Relaxed point defects in CaNb2O4 (Pbcm)

Each is one defect in a periodic cell, named by the atoms that it adds and removes. Nearby atoms may have rearranged, and its site needn't be the most stable one. Unless it was free, the lattice is the bulk crystal's, which may come from another functional.

One interstitial He atom (Ca4HeNb8O16), relaxed in r2SCAN with the lattice free:
29
Lattice="0.0051 11.9479 -0.0025 -5.0749 -11.95 0.0027 -0.0053 -11.9493 5.845" pbc="T T T"
O -5.037 -10.329 0.02
Nb -1.74 -2.99 0.039
Nb -3.327 2.953 0.042
O -0.036 7.616 0.017
O -5.046 -7.66 0.063
O -0.03 10.289 0.06
Ca -4.102 -11.923 1.505
O -2.45 -7.743 1.508
He -3.904 -6.053 1.519
O -2.546 -4.276 1.5
Nb -4.259 -3.034 1.501
O -2.604 -1.722 1.501
O -2.505 1.646 1.504
Nb -0.807 2.908 1.505
Ca -1.018 5.999 1.5
O -0.035 -1.66 2.94
O -5.037 -10.33 2.993
Nb -3.332 -8.996 2.97
O -5.047 -7.662 2.951
O -0.042 -4.332 2.982
Nb -1.74 -2.99 2.963
Ca -4.123 -17.989 4.428
Nb -4.265 -14.907 4.425
O -2.57 -13.639 4.425
O -2.471 -10.261 4.428
Nb -0.818 -8.951 4.428
O -2.519 -7.679 4.429
O -2.608 -4.272 4.422
Ca -0.972 -0.065 4.424
